Relaxed structures from a DFT study of a free-standing 0.64 nm thick (001) film of TiSi2 (Fddd); with a the shortest axis and c the longest, 3 atomic layers, with 5.1 N atoms/nm² adsorbed in an ordered layer on the top face

They can include metastable forms, forms that only their symmetry keeps from distorting, and reference structures, such as a clean host or a free molecule. Many lattices were held, and may come from another functional.

A film (1 N, 6 Si and 3 Ti atoms), relaxed in PBEsol:
10
Lattice="4.7607 0 0 -2.3597 4.1347 0 0 0 19.3" pbc="T T F"
Ti 2.51 0.217 7.547
Si 0.119 1.668 7.589
Si 2.549 2.928 7.583
Ti 0.093 0.239 9.696
Si 2.46 1.593 9.703
Si 0.136 3.002 9.74
Si 1.395 3.474 11.838
Si 1.309 0.974 11.854
Ti -1.095 2.115 11.894
N 2.731 0.435 12.762

A film (1 N, 6 Si and 3 Ti atoms), relaxed in PBEsol:
10
Lattice="4.7607 0 0 -2.3597 4.1347 0 0 0 19.3" pbc="T T F"
Si 0.02 1.416 7.581
Si 2.443 2.515 7.564
Ti 0.049 4.027 7.554
Ti 2.441 4.03 9.603
Si 2.381 1.266 9.694
Si 0.078 2.654 9.731
Si 1.171 3.532 11.84
Si 1.268 0.444 11.859
Ti 3.509 1.991 11.88
N 1.464 2.005 12.649

A film (1 N, 6 Si and 3 Ti atoms), relaxed in r2SCAN:
10
Lattice="4.7607 0 0 -2.3597 4.1347 0 0 0 19.3" pbc="T T F"
Si -0.077 1.524 7.528
Si 2.351 2.583 7.548
Ti -0.043 4.126 7.516
Ti 2.323 4.123 9.562
Si 2.273 1.36 9.699
Si -0.01 2.752 9.666
Si 1.189 0.482 11.829
Ti 3.6 2.026 11.845
Si 1.088 3.577 11.85
N 0.943 2.015 12.618

A film (1 N, 6 Si and 3 Ti atoms), relaxed in PBEsol:
10
Lattice="4.7607 0 0 -2.3597 4.1347 0 0 0 19.3" pbc="T T F"
Ti 2.323 0.011 7.554
Si -0.071 1.355 7.619
Si 2.357 2.802 7.619
Si 2.326 1.372 9.691
Si -0.04 2.785 9.691
Ti 4.703 0.011 9.864
Ti 3.523 2.078 11.795
Si 1.411 0.851 11.88
Si 0.874 3.306 11.88
N 4.703 0.011 12.161

A film (1 N, 6 Si and 3 Ti atoms), relaxed in r2SCAN:
10
Lattice="4.7607 0 0 -2.3597 4.1347 0 0 0 19.3" pbc="T T F"
Ti 2.323 0.011 7.543
Si -0.08 1.357 7.609
Si 2.365 2.799 7.609
Si 2.312 1.376 9.698
Si -0.027 2.78 9.698
Ti 4.703 0.011 9.851
Ti 3.523 2.078 11.795
Si 1.406 0.846 11.889
Si 0.88 3.311 11.889
N 4.703 0.011 12.172
